Relaxed structures: P-6m2 WC(10-11) on Pnma GeSe(100)

3 cells of WC(10-11) on 2 of GeSe(100), with [01-1-1] along [011]; the film is strained by +4.9% and −0.1% in the plane and −1.1% along its normal. The learned potential PET-MAD placed the film on the substrate, for up to three pairs of terminations. DFT then relaxed up to 6 Å on each side of the interface, with the rest of the substrate held and the rest of the film rigid, and the same atoms of each slab alone.

The interface (21 C, 20 Ge, 20 Se and 21 W atoms), relaxed in r2SCAN+rVV10:
82
Lattice="3.7854 4.5711 0 -3.7854 4.5711 0 0 0 51.2" pbc="T T F"
Ge -0.952 2.819 6.553
Ge -0.952 7.391 6.553
Se -2.842 4.536 6.765
Se 0.943 4.536 6.765
Se -0.948 2.262 9.026
Se -0.948 6.833 9.026
Ge -2.841 5.123 9.242
Ge 0.944 5.123 9.242
Ge -0.946 4.04 12.069
Ge 2.839 4.04 12.069
Se 0.946 2.337 12.337
Se 0.946 6.908 12.337
Se -0.946 4.623 14.566
Se 2.839 4.623 14.566
Ge 0.946 1.754 14.833
Ge 0.946 6.325 14.833
Ge -0.946 2.817 17.521
Ge -0.946 7.388 17.521
Se -2.839 4.52 17.789
Se 0.946 4.519 17.789
Se -0.946 2.234 20.018
Se -0.946 6.805 20.018
Ge -2.839 5.103 20.286
Ge 0.946 5.103 20.286
Ge -0.946 4.04 22.974
Ge 2.839 4.04 22.974
Se 0.946 2.337 23.242
Se 0.946 6.908 23.242
Se -0.946 4.623 25.47
Se 2.839 4.623 25.47
Ge 0.946 1.754 25.738
Ge 0.946 6.325 25.738
Ge -0.908 3.265 27.941
Se 0.96 4.766 28.438
Ge -0.871 7.717 28.612
Se -2.722 4.748 29.021
Se -1.505 1.9 31.115
Se 2.167 3.015 31.136
Ge 0.263 4.831 31.39
Ge -2.767 4.687 31.787
W 2.654 4.749 33.118
W -1.121 3.217 33.208
W -1.139 6.275 33.221
C 0.484 1.666 33.527
C 0.443 4.748 33.501
C 0.477 7.826 33.531
W 1.004 3.224 35.011
W -2.782 4.746 35.01
W 1.002 6.271 35.007
C 2.609 4.749 35.323
C -1.159 3.213 35.358
C -1.16 6.275 35.363
W -0.656 1.697 36.88
W -0.65 4.746 36.888
W -0.656 7.796 36.882
C 0.956 3.225 37.196
C -2.83 4.746 37.2
C 0.954 6.266 37.196
W -2.314 3.222 38.739
W 1.472 4.746 38.739
W -2.314 6.27 38.739
C -0.704 1.7 39.058
C -0.704 4.747 39.058
C -0.704 7.795 39.058
W -0.188 3.222 40.61
W 3.598 4.746 40.61
W -0.188 6.27 40.61
C -2.368 3.222 40.917
C 1.417 4.745 40.917
C -2.368 6.269 40.917
W 1.938 3.223 42.495
W -1.847 4.747 42.495
W 1.938 6.271 42.495
C -0.228 3.222 42.79
C 3.557 4.745 42.79
C -0.228 6.269 42.79
W 0.342 1.702 44.322
W 0.342 4.75 44.322
W 0.342 7.797 44.322
C 1.842 3.223 44.609
C -1.943 4.746 44.609
C 1.842 6.27 44.609

The strained slab of P-6m2 WC(10-11) alone (21 C and 21 W atoms), relaxed in r2SCAN+rVV10:
42
Lattice="3.7854 4.5711 0 -3.7854 4.5711 0 0 0 25.6" pbc="T T F"
W -1.149 3.214 7.13
W 2.636 4.738 7.13
W -1.149 6.261 7.13
C 0.432 1.69 7.326
C 0.431 4.738 7.326
C 0.432 7.785 7.326
W 0.959 3.214 8.885
W -2.826 4.738 8.885
W 0.959 6.261 8.885
C -1.21 3.214 9.196
C 2.576 4.738 9.196
C -1.21 6.261 9.196
W -0.693 1.69 10.751
W -0.693 4.738 10.751
W -0.693 7.785 10.751
C 0.914 3.214 11.068
C -2.872 4.738 11.068
C 0.914 6.261 11.068
W -2.352 3.214 12.61
W 1.433 4.737 12.61
W -2.352 6.261 12.61
C -0.742 1.691 12.928
C -0.742 4.739 12.928
C -0.742 7.786 12.928
W -0.226 3.214 14.48
W 3.559 4.738 14.48
W -0.226 6.261 14.48
C 1.378 1.69 14.787
C -2.407 3.213 14.787
C 1.379 4.737 14.787
W 1.9 3.215 16.366
W -1.886 4.738 16.366
W 1.9 6.262 16.366
C -0.267 3.213 16.66
C 3.518 4.737 16.66
C -0.267 6.261 16.66
W 0.303 1.694 18.192
W 0.303 4.741 18.192
W 0.303 7.789 18.192
C 1.804 3.214 18.479
C -1.982 4.738 18.479
C 1.804 6.262 18.479
